Trigonal RbAuH2 from first principles

RbAuH2 was built from NaAuH2 (R-3m; itself a constructed crystal) by replacing Na by Rb.

How was it computed?
The geometry is from HSE06 (VASP, 520 eV cutoff) under symmetry constraints. Values from r2SCAN (VASP), the machine-learned potential PET-MAD-S 1.6 and r2SCAN+D3(BJ) (GPAW) follow a separate relaxation.

Computing times, on virtual CPUs of a shared Intel Xeon server
Method | k-points | One run
HSE06 (VASP) | 3×3×3 | not given
r2SCAN (VASP) | 8×8×8 | not given
r2SCAN+D3(BJ) (GPAW) | 8×8×8 | 2.5 min on 2 CPUs
TASK (VASP) | 8×8×8 | not given
DSH (VASP) | 5×5×5 | not given
PET-MAD-S 1.6 | n/a | under 1 s on 1 CPU
One run is the wall time to compute the 4-atom cell from scratch, at fixed geometry with those k-points, plus any analysis of its bands, orbitals and charges, which differs between methods. One run of DSH (VASP) leaves out the run for its permittivity. Semilocal runs correct the energies, forces and stresses of HSE06 (VASP) for a coarse k-mesh, and a single run's time leaves them out.

The cell's proportions changed by 37% as it relaxed. The HSE06 k-mesh is coarse, which can put its gap about 0.05 eV off.

What does the calculation predict?
Property | HSE06 | r2SCAN | PET-MAD-S 1.6 | r2SCAN+D3(BJ)
Band gap (eV) | 4.14 | 3.39 | n/a | 3.31
Formation energy (eV/atom) | −0.256 | −0.279 | −0.242 | −0.247
Volume per atom (Å³) | 26.07 | 24.79 | 23.85 | 23.99
Bulk modulus (GPa) | n/a | n/a | 12 | n/a
Harmonic-mean electron mass (m_e) | n/a | 0.555 | n/a | n/a
Harmonic-mean hole mass (m_e) | n/a | 0.97 | n/a | n/a

In HSE06 the gap is indirect; the valence edge is mainly H s and Au p. The hybrid DSH in the program VASP disagrees on the band gap, giving 5.70 eV. TASK in the program VASP disagrees on the harmonic-mean hole mass, giving 1.24 m_e. Local-orbital LDA in the program SIESTA has no result, as its cell changes shape by over a third as it relaxes.

What is known of its stability?
At 0 K, PBEsol in the program Quantum ESPRESSO finds no imaginary vibration at the zone centre.

Where are the atoms?
{"space_group": "R-3m (No. 166, hexagonal axes)", "abc_angstrom": [4.833, 4.833, 15.467], "angles": [90, 90, 120], "sites": [["H", "6c", 0, 0, 0.3938], ["Rb", "3a", 0, 0, 0], ["Au", "3b", 0, 0, 0.5]]}

Rb has 6 H at 2.94 Å.